Relaxed point defects in InGaNa2Te4 (I-42m)

Each is one defect in a periodic cell, named by the atoms that it adds and removes. Nearby atoms may have rearranged, and its site needn't be the most stable one. Unless it was free, the lattice is the bulk crystal's, which may come from another functional.

One Te vacancy (Ga6In6Na12Te23, charge +2), loosely relaxed in r2SCAN+rVV10:
47
Lattice="8.2145 -8.2145 0 4.1072 -4.1072 10.5336 -4.1072 -12.3217 3.5112" pbc="T T T"
Te 6.616 -9.764 1.883
Te 1.489 -6.727 1.921
Na 4.082 -16.274 3.435
Na 0.126 -12.37 3.447
Ga 0.028 -16.361 3.526
In 4.229 -12.316 3.509
Ga -0.048 -8.247 3.501
Na 3.962 -8.155 3.512
Na 0.069 -4.249 3.515
Ga 7.632 -8.751 3.994
Te 1.573 -17.887 5.068
Te 1.421 -9.778 5.091
Te 6.656 -15.095 5.199
Te -1.473 -14.875 5.172
Te 2.598 -5.579 5.329
Te 2.697 -13.743 5.382
Te 5.728 -10.826 5.385
In 0.042 -16.439 6.971
Na 8.273 -12.33 7.044
In 0.008 -8.303 7.015
Na 4.144 -8.166 7.033
Na 4.01 -16.295 7.062
Na 0.21 -12.386 7.068
Ga 4.123 -12.284 7.066
Te 5.674 -21.945 8.588
Te 5.628 -13.775 8.612
Te 2.61 -19.026 8.739
Te 2.697 -10.793 8.711
Te 1.498 -14.914 8.865
Te 9.668 -14.885 8.908
Te 6.779 -9.639 8.899
Te 6.744 -17.889 8.95
In 11.784 -12.861 10.117
Ga -0.019 -16.384 10.44
Na 0.172 -12.202 10.542
Na 8.032 -12.189 10.54
In 4.237 -20.478 10.594
Ga 8.201 -16.375 10.569
Na 4.206 -16.267 10.556
In 4.148 -12.358 10.566
Na 4.237 -8.365 10.551
Te 1.487 -17.908 12.041
Te 6.728 -23.11 12.124
Te 9.766 -17.871 12.086
Te 6.765 -14.919 12.26
Te 2.58 -13.842 12.415
Te 5.646 -18.967 12.462

One Te vacancy (Ga6In6Na12Te23, charge -2), relaxed in r2SCAN+rVV10:
47
Lattice="8.2145 -8.2145 0 4.1072 -4.1072 10.5336 -4.1072 -12.3217 3.5112" pbc="T T T"
Te 6.766 -9.669 1.786
Te 1.458 -6.747 1.955
Na 4.033 -16.416 3.39
Na 0.027 -12.423 3.402
In 4.201 -12.363 3.484
Na 8.215 -12.038 3.484
Na 4.278 -8.372 3.484
Ga -0.092 -8.275 3.48
In 4.106 -4.127 3.582
In -3.496 -12.01 3.869
Te 1.33 -9.822 5.081
Te 1.52 -17.872 5.158
Te 6.559 -15.162 5.151
Te -1.408 -14.932 5.167
Te 6.491 -6.755 5.318
Te 2.624 -13.805 5.366
Te 5.609 -10.846 5.396
Te 2.499 -5.531 5.437
Ga 4.22 -20.054 6.785
In 8.195 -8.271 6.903
In 8.181 -16.484 7.022
Ga 4.109 -12.321 7.01
Na 4.1 -8.184 7.043
Na 3.949 -16.443 7.088
Na 0.102 -12.398 7.094
Na 8.356 -12.116 7.075
Ga 4.045 -4.122 7.173
Te 5.641 -21.956 8.524
Te 5.606 -13.835 8.564
Te 5.541 -5.692 8.61
Te 2.656 -10.852 8.682
Te 6.637 -17.961 8.872
Te 9.647 -14.976 8.896
Te 6.776 -9.752 8.913
Te 1.451 -14.95 8.989
Na 7.96 -20.712 10.514
Na 3.917 -16.661 10.521
Ga 8.124 -16.46 10.497
In 4.176 -12.373 10.531
Na 8.561 -12.337 10.556
Na 4.071 -7.943 10.553
Te 9.675 -17.956 12.05
Te 6.717 -15.001 12.224
Te 6.768 -23.173 12.33
Te 5.579 -19.066 12.349
Te 2.602 -13.873 12.347
Ga 4.137 -20.534 14.024

One Te vacancy (Ga6In6Na12Te23, charge +1, atomic moments summing to 0.6 μB), loosely relaxed in r2SCAN+rVV10:
47
Lattice="8.2145 -8.2145 0 4.1072 -4.1072 10.5336 -4.1072 -12.3217 3.5112" pbc="T T T"
Te 6.654 -9.771 1.892
Te 1.482 -6.731 1.935
Na 4.073 -16.273 3.409
Na 0.106 -12.372 3.428
Ga 0.041 -16.347 3.547
In 4.241 -12.28 3.519
Ga -0.069 -8.263 3.492
Na 4.001 -8.184 3.519
Na 0.042 -4.222 3.526
Ga 7.564 -8.888 4.096
Te 1.399 -9.82 5.041
Te 1.581 -17.905 5.066
Te 6.613 -15.12 5.171
Te -1.473 -14.873 5.19
Te 2.606 -5.581 5.336
Te 2.688 -13.753 5.36
Te 5.694 -10.781 5.448
In 0.045 -16.46 6.968
In -0.002 -8.332 6.996
Na 4.025 -16.305 7.058
Na 0.21 -12.411 7.071
Ga 4.102 -12.285 7.077
Na 8.279 -12.266 7.062
Na 4.193 -8.136 7.051
Te 5.634 -13.787 8.622
Te 5.696 -21.964 8.678
Te 2.641 -19.014 8.726
Te 2.669 -10.783 8.748
Te 1.527 -14.929 8.832
Te 9.685 -14.89 8.84
Te 6.787 -9.62 8.924
Te 6.739 -17.907 8.97
In 11.686 -12.879 10.061
Ga 0.01 -16.372 10.435
Ga 8.226 -16.358 10.545
Na 4.216 -16.275 10.54
Na 0.158 -12.192 10.518
In 4.238 -20.441 10.601
In 4.159 -12.35 10.557
Na 8.036 -12.222 10.555
Na 4.229 -8.34 10.566
Te 1.508 -17.875 12.042
Te 6.75 -23.051 12.054
Te 9.771 -17.854 12.092
Te 6.774 -14.913 12.234
Te 2.576 -13.838 12.383
Te 5.652 -18.946 12.48

One Te vacancy (Ga6In6Na12Te23, charge -1, atomic moments summing to 0.6 μB), relaxed in r2SCAN+rVV10:
47
Lattice="8.2145 -8.2145 0 4.1072 -4.1072 10.5336 -4.1072 -12.3217 3.5112" pbc="T T T"
Te 6.64 -9.791 1.788
Te 1.478 -6.738 1.966
Na 4.036 -16.348 3.383
Na 0.061 -12.415 3.402
In 4.209 -12.335 3.486
Na 8.207 -12.184 3.48
Na 4.146 -8.375 3.503
Ga -0.082 -8.262 3.498
In 4.146 -4.15 3.56
In -3.696 -12.016 3.897
Te 1.536 -17.862 5.094
Te 1.339 -9.826 5.086
Te 6.589 -15.129 5.173
Te -1.42 -14.93 5.196
Te 6.645 -6.757 5.155
Te 2.638 -13.792 5.368
Te 5.61 -10.828 5.416
Te 2.565 -5.559 5.441
Ga 4.071 -20.441 6.795
In 8.236 -8.239 6.924
Ga 4.111 -12.31 7.024
In -0.022 -8.282 7.026
Na 3.983 -16.34 7.08
Na 0.176 -12.404 7.094
Na 8.278 -12.219 7.084
Na 4.134 -8.156 7.06
Ga 4.066 -4.107 7.155
Te 5.648 -21.959 8.499
Te 5.608 -13.813 8.596
Te 2.668 -10.847 8.71
Te 5.556 -5.62 8.663
Te 6.659 -17.948 8.885
Te 9.649 -14.964 8.876
Te 6.752 -9.694 8.882
Te 1.465 -14.951 8.98
Na 8.092 -20.618 10.516
Na 3.969 -16.57 10.533
Ga 8.142 -16.438 10.501
Na 4.08 -8.028 10.527
In 4.179 -12.359 10.559
Na 8.446 -12.328 10.557
Te 9.683 -17.945 12.056
Te 6.698 -15.002 12.218
Te 6.745 -23.145 12.282
Te 5.578 -19.037 12.361
Te 2.584 -13.842 12.375
Ga 4.117 -20.503 14.019

One Na vacancy (Ga6In6Na11Te24, charge -1), relaxed in r2SCAN+rVV10:
47
Lattice="8.2145 -8.2145 0 4.1072 -4.1072 10.5336 -4.1072 -12.3217 3.5112" pbc="T T T"
Te 5.57 -5.616 1.542
Te 2.622 -2.664 1.693
Te 6.738 -9.697 1.854
Te 1.503 -6.744 1.877
In 4.137 -12.374 3.515
In -4.039 -12.314 3.517
Na 0.009 -12.306 3.533
Na 4.107 -8.259 3.487
Ga -0.029 -8.194 3.493
Ga 8.203 -8.229 3.51
Na 0.023 -4.116 3.486
Te 1.488 -9.672 5.074
Te 9.647 -9.737 5.12
Te 6.772 -14.926 5.179
Te 6.733 -6.748 5.15
Te 5.665 -19.111 5.439
Te 2.522 -13.713 5.395
Te 5.562 -10.81 5.393
Te 2.604 -5.597 5.378
Na 4.09 -16.399 6.104
In 0.061 -16.486 7.028
Ga 4.043 -12.262 7.017
Na 8.171 -12.325 6.996
In 0.026 -8.239 7.026
Na 4.106 -8.187 7.005
Ga 4.03 -4.072 7.017
Na -0.021 -12.339 7.326
Te 5.573 -13.815 8.521
Te 10.782 -10.885 8.73
Te 2.659 -10.818 8.75
Te 6.767 -17.929 8.923
Te 1.428 -14.912 8.926
Te 9.713 -14.92 8.893
Te 6.701 -9.677 8.893
Na 4.087 -16.446 10.27
In 4.118 -20.532 10.536
Ga 8.246 -16.415 10.522
In 4.178 -12.394 10.525
Na 8.214 -12.335 10.518
Na 4.152 -8.185 10.518
Ga 8.188 -8.191 10.526
Na 8.212 -20.527 11.394
Te 1.469 -17.888 12.074
Te 9.778 -17.85 12.121
Te 6.769 -14.965 12.182
Te 5.534 -18.991 12.423
Te 2.656 -13.839 12.405

One Ga vacancy (Ga5In6Na12Te24, charge -3), loosely relaxed in r2SCAN+rVV10:
47
Lattice="8.2145 -8.2145 0 4.1072 -4.1072 10.5336 -4.1072 -12.3217 3.5112" pbc="T T T"
In 8.21 -8.23 0.32
Te 5.576 -5.584 1.585
Te 2.653 -2.668 1.719
Te 6.558 -9.865 1.761
Te 1.494 -6.684 1.804
Ga 0.008 -8.155 3.433
Na 4.205 -16.524 3.539
In 4.122 -12.393 3.471
Na -0.105 -12.229 3.541
Na 8.245 -11.945 3.543
Na 4.474 -8.21 3.554
Te 1.569 -9.621 4.982
Te 6.813 -14.881 5.116
Te 5.743 -18.895 5.248
Te 5.575 -10.83 5.339
Te 2.599 -13.816 5.382
Te 2.63 -5.573 5.478
In 0.081 -8.223 6.948
Na 4.147 -16.802 7.041
Na -0.387 -12.305 7.034
Ga 4.091 -12.301 6.971
Na 8.366 -12.122 7.029
Na 4.279 -8.051 7.039
In 0.062 -16.467 7.102
Te 5.634 -13.79 8.509
Te 2.63 -10.841 8.628
Te 5.715 -22.123 8.775
Te 2.505 -18.928 8.823
Te 6.709 -17.919 8.805
Te 6.727 -9.674 8.817
Te 5.546 -5.547 8.816
Te 9.677 -14.977 8.911
Te 10.864 -10.881 8.875
Te 1.49 -14.928 8.998
In 4.118 -20.533 10.315
Na 8.001 -20.681 10.543
Ga 8.144 -16.469 10.48
In 4.156 -12.353 10.455
Ga 8.175 -8.215 10.493
Na 3.962 -16.633 10.567
Na 8.266 -12.409 10.574
Na 4.017 -8.162 10.578
Ga -0.013 -16.407 10.673
Te 9.61 -18.015 12.053
Te 6.655 -15.051 12.165
Te 2.66 -13.78 12.338
Te 5.546 -19.065 12.381

One Ga vacancy (Ga5In6Na12Te24, charge -2, atomic moments summing to 0.6 μB), loosely relaxed in r2SCAN+rVV10:
47
Lattice="8.2145 -8.2145 0 4.1072 -4.1072 10.5336 -4.1072 -12.3217 3.5112" pbc="T T T"
In 8.213 -8.22 0.289
Te 5.586 -5.599 1.576
Te 2.635 -2.647 1.723
Te 6.577 -9.83 1.762
Te 1.494 -6.694 1.814
Ga 0.007 -8.168 3.44
Na 4.204 -16.496 3.537
In 4.131 -12.377 3.48
Na -0.081 -12.215 3.538
Na 8.215 -12.024 3.528
Na 4.433 -8.24 3.543
Te 1.56 -9.647 4.992
Te 6.81 -14.893 5.128
Te 5.713 -18.903 5.265
Te 6.627 -6.646 5.335
Te 2.606 -13.819 5.372
Te 5.591 -10.829 5.359
Te 2.624 -5.56 5.429
Na 4.142 -16.752 7.048
Na -0.281 -12.285 7.032
Ga 4.093 -12.315 6.972
Na 8.267 -12.227 7.037
In 0.074 -8.241 6.952
In 0.065 -16.467 7.055
Na 4.206 -8.113 7.05
Te 5.618 -13.816 8.518
Te 2.629 -10.858 8.632
Te 10.85 -10.867 8.741
Te 5.682 -22.081 8.817
Te 6.711 -17.925 8.825
Te 9.687 -14.978 8.881
Te 6.716 -9.686 8.866
Te 1.482 -14.931 8.954
In 4.096 -20.513 10.445
Na 8.099 -20.582 10.544
Ga 8.168 -16.456 10.479
In 4.158 -12.359 10.464
Ga 8.17 -8.208 10.525
Na 4.017 -16.568 10.567
Ga -0.002 -16.42 10.613
Na 8.235 -12.414 10.571
Na 4.01 -8.179 10.583
Te 9.641 -17.985 12.068
Te 6.685 -15.028 12.165
Te 1.431 -17.855 12.27
Te 2.656 -13.789 12.34
Te 5.557 -19.049 12.424

One In vacancy (Ga6In5Na12Te24, charge -3), relaxed in r2SCAN+rVV10:
47
Lattice="8.2145 -8.2145 0 4.1072 -4.1072 10.5336 -4.1072 -12.3217 3.5112" pbc="T T T"
Ga 4.06 -4.07 0.007
Te 5.565 -5.57 1.579
Te 2.636 -2.649 1.748
Te 6.657 -9.773 1.923
Te 1.503 -6.715 1.942
Ga 8.206 -8.205 3.263
Na 8.094 -12.255 3.449
Na 4.104 -16.983 3.495
In 4.123 -12.399 3.536
Na -0.632 -12.342 3.48
Na 4.189 -8.378 3.468
Ga -0.032 -8.207 3.505
Te 1.489 -9.703 5.071
Te 6.75 -14.955 5.195
Te 5.664 -18.971 5.433
Te 2.61 -13.829 5.444
Te 5.546 -10.86 5.447
Te 2.618 -5.574 5.448
Na 4.258 -16.507 6.977
Na -0.061 -12.209 6.968
Na 8.321 -12.152 7.015
In 0.05 -8.255 7.022
Na 4.275 -8.063 6.994
In 0.062 -16.471 7.11
Ga 4.065 -12.324 7.066
Ga 4.071 -4.075 7.212
Te 5.559 -21.974 8.5
Te 2.674 -19.101 8.561
Te 5.618 -13.8 8.617
Te 10.753 -10.754 8.604
Te 2.624 -10.844 8.732
Te 6.75 -17.878 8.946
Te 9.706 -14.931 8.894
Te 6.687 -9.657 8.9
Te 1.475 -14.933 8.983
In 4.14 -20.555 10.488
Na 8.067 -20.63 10.52
Na 3.987 -16.582 10.522
In 4.192 -12.31 10.549
Na 8.786 -12.326 10.529
Na 4.132 -7.59 10.513
Ga 8.223 -16.387 10.559
Te 1.529 -17.948 12.036
Te 9.704 -17.923 12.116
Te 6.728 -14.981 12.238
Te 5.555 -19.018 12.431
Te 2.628 -13.791 12.37

One In vacancy (Ga6In5Na12Te24, charge -2, atomic moments summing to 0.6 μB), relaxed in r2SCAN+rVV10:
47
Lattice="8.2145 -8.2145 0 4.1072 -4.1072 10.5336 -4.1072 -12.3217 3.5112" pbc="T T T"
Ga 4.049 -4.057 0.005
Te 5.58 -5.582 1.526
Te 2.621 -2.637 1.737
Te 6.693 -9.77 1.934
Te 1.515 -6.731 1.947
Ga 8.188 -8.192 3.29
Na 4.125 -16.866 3.506
In 4.135 -12.385 3.545
Na -0.607 -12.329 3.497
Na 8.133 -12.289 3.468
Na 4.169 -8.39 3.491
Ga -0.025 -8.223 3.511
Te 1.467 -9.745 5.078
Te 6.756 -6.76 5.063
Te 6.742 -14.973 5.197
Te 2.622 -13.838 5.439
Te 2.614 -5.588 5.387
Te 5.651 -18.994 5.461
Te 5.56 -10.85 5.453
In 0.067 -16.483 7.048
Na 4.231 -16.48 7.001
Na -0.02 -12.279 6.988
Na 8.239 -12.257 7.015
In 0.039 -8.277 7.028
Na 4.208 -8.102 7.017
Ga 4.075 -12.323 7.064
Ga 4.094 -4.097 7.071
Te 10.785 -10.803 8.539
Te 5.573 -21.988 8.636
Te 5.619 -13.799 8.628
Te 2.638 -10.838 8.736
Te 1.478 -14.923 8.913
Te 9.718 -14.937 8.881
Te 6.691 -9.648 8.894
Te 6.747 -17.878 8.964
In 4.089 -20.486 10.506
Na 8.162 -20.55 10.519
Na 4.022 -16.483 10.543
Na 8.655 -12.357 10.533
Na 4.141 -7.635 10.508
Ga 8.239 -16.391 10.561
In 4.193 -12.307 10.556
Te 1.502 -17.904 12.032
Te 9.719 -17.917 12.132
Te 6.764 -14.959 12.237
Te 5.544 -18.996 12.436
Te 2.616 -13.793 12.37

One interstitial Na atom (Ga6In6Na13Te24, charge +1), loosely relaxed in r2SCAN+rVV10:
49
Lattice="8.2145 -8.2145 0 4.1072 -4.1072 10.5336 -4.1072 -12.3217 3.5112" pbc="T T T"
Te 5.601 -5.642 1.55
Te 6.907 -9.821 1.946
Te 1.288 -6.521 1.971
Na 1.028 -3.258 3.36
Na 4.059 -16.549 3.517
Na 7.179 -13.139 3.536
In 4.038 -12.315 3.454
Na 0.118 -12.174 3.471
Na 4.058 -8.035 3.455
Ga -0.106 -8.188 3.567
Te -1.135 -14.728 4.995
Te 1.577 -9.61 5.039
Te 6.671 -6.753 5.117
Te 2.541 -5.391 5.236
Te 5.629 -19.077 5.338
Te 5.696 -10.907 5.318
Te 6.562 -15.199 5.386
Te 2.671 -13.783 5.4
Ga 4.176 -20.472 7.032
In 0.189 -16.328 6.956
Ga 4.17 -12.305 7.001
Na 8.232 -12.299 7.042
Na 0.145 -12.238 6.992
Na 4.201 -8.307 6.985
Na 4.103 -16.504 7.07
In 0.144 -8.306 7.087
Te 5.544 -5.631 8.457
Te 2.666 -10.799 8.614
Te 5.777 -21.725 8.746
Te 5.601 -13.738 8.676
Te 10.843 -10.883 8.764
Te 6.662 -17.815 8.899
Te 1.525 -14.879 8.948
Te 9.706 -14.865 8.898
Te 6.731 -9.687 8.901
Na 8.243 -12.295 10.438
Na 8.135 -20.458 10.527
Ga -0.069 -16.358 10.488
Na 4.038 -16.338 10.54
Ga 8.074 -16.237 10.466
Na 4.025 -8.208 10.459
In 4.212 -4.235 10.513
In 4.054 -20.44 10.562
In 4.1 -12.248 10.551
Te 9.472 -17.921 11.934
Te 6.728 -14.772 12.233
Te 5.631 -18.995 12.37
Te 2.586 -13.753 12.404
Ga 4.201 -20.539 13.96

One interstitial Ga atom (Ga7In6Na12Te24, charge +3), loosely relaxed in r2SCAN+rVV10:
49
Lattice="8.2145 -8.2145 0 4.1072 -4.1072 10.5336 -4.1072 -12.3217 3.5112" pbc="T T T"
Te 5.578 -5.617 1.62
Te 6.759 -9.726 1.891
Te 1.345 -6.599 1.932
In 3.334 -12.559 3.311
Ga -0.039 -8.296 3.399
Na 4.035 -8.016 3.421
Na 0.619 -3.725 3.408
Na 3.985 -16.677 3.485
Ga 0.018 -16.415 3.538
In -4.048 -12.358 3.547
Na -0.348 -12.25 3.496
Ga 8.183 -8.229 3.56
Ga 6.131 -13.278 4.106
Te 1.541 -9.707 4.983
Te -1.366 -14.863 5.158
Te 5.573 -11.024 5.179
Te 6.662 -6.818 5.219
Te 6.525 -15.483 5.272
Te 2.535 -5.523 5.399
Te 5.621 -19.075 5.491
Te 2.544 -13.899 5.54
In 0.043 -16.432 7.049
Na 0.039 -12.364 7.038
Ga 4.099 -12.352 7.018
Na 3.927 -16.605 7.118
Na 8.358 -12.147 7.117
Na 4.174 -8.047 7.082
In 0.348 -8.488 7.212
Te 5.661 -13.774 8.541
Te 2.736 -10.743 8.59
Te 5.664 -21.916 8.684
Te 1.516 -14.93 8.911
Te 9.777 -14.862 8.941
Te 6.748 -9.674 8.926
Te 6.843 -17.919 9.075
Ga -0.03 -16.383 10.538
Ga 8.184 -16.172 10.537
Na -0.008 -12.409 10.521
In 4.187 -12.284 10.464
Na 8.302 -12.157 10.503
Na 4.247 -8.08 10.508
In 4.129 -20.521 10.575
Na 4.084 -16.365 10.557
Te 1.505 -17.873 12.092
Te 6.657 -14.742 12.129
Te 9.631 -17.916 12.175
Te 6.763 -23.156 12.26
Te 2.587 -13.786 12.265
Te 5.628 -19.015 12.466

One interstitial Ga atom (Ga7In6Na12Te24, charge +1), relaxed in r2SCAN+rVV10:
49
Lattice="8.2145 -8.2145 0 4.1072 -4.1072 10.5336 -4.1072 -12.3217 3.5112" pbc="T T T"
Ga 4.034 -4.035 0.003
Te 5.726 -13.761 1.719
Te 6.452 -9.284 1.669
Te 2.474 -2.689 1.707
Te 1.66 -7.028 1.957
Na 7.502 -11.257 3.323
Na -0.011 -12.411 3.525
In 4.101 -4.133 3.505
Na 4.06 -16.388 3.553
In 4.128 -12.37 3.606
Ga 0.034 -8.479 3.576
Na 4.101 -8.362 3.658
Ga 0.536 -5.302 3.863
Te 9.585 -9.665 4.992
Te 1.458 -17.816 5.058
Te 1.509 -9.903 5.183
Te 6.83 -15.157 5.273
Te 5.566 -18.95 5.45
Te 2.634 -13.872 5.442
Te 5.499 -10.794 5.543
Te 2.801 -5.761 5.468
Na 8.235 -12.237 6.848
Ga 3.956 -20.373 6.978
Na 3.949 -16.472 7.089
Na -0.088 -12.368 7.065
Ga 4.063 -12.385 7.108
In 0.143 -8.408 7.148
Na 4.184 -8.248 7.227
Te 5.663 -13.894 8.584
Te 2.614 -18.995 8.779
Te 2.694 -10.906 8.84
Te 1.438 -14.882 8.865
Te 6.722 -9.675 8.902
Te 6.822 -18.02 9.023
Te 9.771 -15.002 8.956
Na 8.206 -12.241 10.392
In 4.172 -20.543 10.545
Na 4.233 -16.508 10.587
Ga 8.291 -16.467 10.61
Ga 0.042 -16.34 10.552
In 4.188 -12.523 10.56
Na 0.132 -12.272 10.591
Na 4.184 -8.421 10.657
Te 6.746 -23.067 12.102
Te 1.502 -17.855 12.142
Te 6.769 -15.046 12.239
Te 2.619 -13.896 12.429
Te 5.586 -19.02 12.455
In 0.083 -16.273 13.984

One interstitial Ga atom (Ga7In6Na12Te24, charge +2, atomic moments summing to 0.6 μB), loosely relaxed in r2SCAN+rVV10:
49
Lattice="8.2145 -8.2145 0 4.1072 -4.1072 10.5336 -4.1072 -12.3217 3.5112" pbc="T T T"
In 0.054 -0.104 0.038
Te 5.564 -5.698 1.592
Te 6.799 -9.809 1.926
Te 1.313 -6.606 1.963
Na 4.012 -8.11 3.443
Na 0.922 -3.616 3.392
Na 3.968 -16.685 3.507
In 3.643 -12.403 3.493
Na -0.177 -12.239 3.468
Ga -0.103 -8.266 3.469
Ga 8.196 -8.234 3.557
Ga 6.695 -13.022 3.876
Te -1.247 -14.843 5.081
Te 1.478 -9.673 5.055
Te 6.466 -15.305 5.242
Te 6.646 -6.824 5.191
Te 5.504 -10.958 5.269
Te 5.589 -19.088 5.446
Te 2.566 -5.516 5.365
Te 2.528 -13.86 5.518
In 0.12 -16.433 7.019
Ga 4.065 -12.365 7.049
Na 0.052 -12.263 7.026
Na 8.323 -12.159 7.044
Ga 4.077 -4.088 7.036
Na 3.971 -16.58 7.108
In 0.134 -8.307 7.12
In 8.191 -8.191 7.072
Na 4.082 -8.11 7.073
Te 5.628 -13.778 8.597
Te 2.666 -10.782 8.647
Te 5.591 -5.611 8.578
Te 5.685 -21.881 8.714
Te 10.843 -10.899 8.766
Te 1.513 -14.943 8.946
Te 6.712 -9.715 8.91
Te 6.746 -17.892 8.98
Te 9.708 -14.891 8.958
Na 8.153 -20.614 10.53
Ga 8.122 -16.263 10.547
In 4.143 -12.292 10.513
Na 8.21 -12.268 10.456
Ga 8.262 -8.268 10.503
Na 4.068 -16.384 10.555
Na 4.179 -8.165 10.555
Te 9.486 -17.955 12.18
Te 6.62 -14.823 12.188
Te 2.558 -13.796 12.327
Te 5.628 -19.062 12.424

One interstitial In atom (Ga6In7Na12Te24, charge +3), loosely relaxed in r2SCAN+rVV10:
49
Lattice="8.2145 -8.2145 0 4.1072 -4.1072 10.5336 -4.1072 -12.3217 3.5112" pbc="T T T"
Te 6.701 -9.58 1.865
Te 1.253 -6.645 2.047
Na 3.735 -16.331 3.346
Na 0.443 -3.49 3.276
In 3.895 -12.155 3.415
Ga 0.004 -8.549 3.402
Na 3.971 -7.88 3.437
Na 0.071 -12.339 3.478
In 4.034 -4.035 3.509
Ga 8.115 -8.187 3.61
In 6.606 -13.642 4.518
Te 1.683 -9.73 5.041
Te 1.435 -17.854 5.14
Te -1.413 -14.814 5.094
Te 6.632 -6.723 5.209
Te 6.224 -16.332 5.285
Te 2.66 -13.797 5.307
Te 5.675 -10.902 5.311
Te 2.38 -5.419 5.357
Te 5.853 -19.333 5.486
Ga 4.108 -12.345 6.997
Na 4.069 -8.108 7.014
Ga 3.977 -4.027 7.01
Na 0.217 -12.479 7.092
Na 3.643 -16.365 7.158
Na 8.363 -11.992 7.17
In 0.24 -8.616 7.197
Te 5.633 -13.841 8.498
Te 5.497 -5.587 8.509
Te 2.721 -10.811 8.626
Te 5.61 -21.867 8.711
Te 9.672 -14.9 8.823
Te 1.423 -14.905 8.907
Te 6.695 -9.675 8.959
Te 6.866 -18.049 9.139
Na 4.094 -8.101 10.435
Na 4.107 -16.412 10.541
Ga 8.207 -16.264 10.531
Na 0.165 -12.32 10.537
In 4.224 -12.33 10.474
Na 8.329 -12.189 10.525
In 4.056 -20.474 10.601
Te 6.734 -14.728 12.096
Te 9.74 -17.811 12.221
Te 2.666 -13.962 12.199
Te 6.774 -23.054 12.288
Te 5.533 -18.922 12.414
Ga 4.096 -20.479 14.026
In 0.065 -16.445 14.016

One interstitial In atom (Ga6In7Na12Te24, charge +1), loosely relaxed in r2SCAN+rVV10:
49
Lattice="8.2145 -8.2145 0 4.1072 -4.1072 10.5336 -4.1072 -12.3217 3.5112" pbc="T T T"
Te 5.564 -5.567 1.526
Te 6.731 -9.576 1.878
Te 1.415 -6.676 1.936
Na 7.23 -13.516 3.382
In 4.155 -12.29 3.427
Na 0.106 -12.172 3.441
Na 4.107 -8.042 3.444
Na 4.054 -16.489 3.538
In 0.746 -3.22 3.461
Ga -0.013 -8.263 3.596
Te 1.642 -9.7 5.066
Te -1.205 -14.656 5.158
Te 6.655 -6.68 5.173
Te 5.582 -18.966 5.303
Te 2.753 -13.82 5.316
Te 5.721 -10.882 5.349
Te 2.633 -5.455 5.308
Te 6.675 -15.257 5.465
Na 8.197 -12.564 6.872
Ga 4.088 -20.312 6.976
In 0.188 -16.338 7.011
Na 0.284 -12.263 6.977
Ga 4.189 -12.319 6.973
Na 4.181 -8.231 7.029
Na 4.139 -16.475 7.082
In 0.232 -8.42 7.137
Te 5.776 -21.602 8.622
Te 5.62 -13.789 8.629
Te 2.704 -10.847 8.639
Te 5.552 -5.559 8.557
Te 10.79 -10.809 8.659
Te 6.666 -17.851 8.918
Te 9.736 -14.873 8.896
Te 6.665 -9.609 8.936
Te 1.545 -14.848 8.959
Ga 8.057 -16.22 10.439
Na 8.16 -12.209 10.402
Na 8.168 -20.509 10.546
Ga -0.025 -16.342 10.511
In 4.152 -12.331 10.549
In 4.04 -20.453 10.57
Na 4.01 -16.373 10.554
Na 3.957 -8.194 10.569
Te 9.471 -17.928 11.853
Te 6.751 -14.796 12.233
Te 5.568 -18.962 12.401
Te 2.612 -13.763 12.433
Ga 4.105 -20.456 14.01
In 0.02 -16.396 13.99

One interstitial In atom (Ga6In7Na12Te24, charge +2, atomic moments summing to 0.6 μB), loosely relaxed in r2SCAN+rVV10:
49
Lattice="8.2145 -8.2145 0 4.1072 -4.1072 10.5336 -4.1072 -12.3217 3.5112" pbc="T T T"
Te 5.589 -5.68 1.487
Te 2.657 -10.671 1.717
Te 1.36 -6.603 1.92
Te 6.921 -9.754 1.977
Na 7.249 -13.232 3.44
Na 0.135 -12.122 3.45
Na 4.098 -8.129 3.414
Na 4.058 -16.483 3.536
In 4.102 -12.307 3.464
In 1.058 -3.098 3.535
Ga -0.054 -8.198 3.566
Te -1.12 -14.705 5.124
Te 1.615 -9.624 5.057
Te 6.615 -6.682 5.12
Te 5.605 -18.991 5.247
Te 2.54 -5.346 5.191
Te 6.64 -15.187 5.398
Te 2.707 -13.812 5.366
Te 5.712 -10.908 5.356
Ga 4.131 -20.269 6.971
In 0.345 -16.377 6.976
Na 8.118 -12.559 6.988
Ga 4.176 -12.328 7.006
Na 0.286 -12.206 6.977
Na 4.144 -8.33 7.011
Na 4.193 -16.441 7.083
In 0.164 -8.352 7.11
In 8.063 -8.079 7.065
Te 5.495 -5.624 8.451
Te 2.672 -10.846 8.639
Te 5.825 -21.491 8.67
Te 5.589 -13.804 8.665
Te 10.755 -10.87 8.706
Te 6.646 -17.814 8.923
Te 9.721 -14.894 8.914
Te 6.657 -9.671 8.893
Te 1.529 -14.846 8.978
Na 8.099 -12.291 10.386
Ga -0.087 -16.326 10.488
Ga 8.075 -16.247 10.479
Na 3.949 -8.309 10.503
Ga 8.228 -8.254 10.463
In 4.162 -4.176 10.465
Na 8.234 -20.512 10.576
Na 4.006 -16.339 10.557
In 4.117 -12.313 10.554
Te 9.454 -17.954 11.933
Te 5.529 -18.976 12.415
Te 2.6 -13.767 12.427
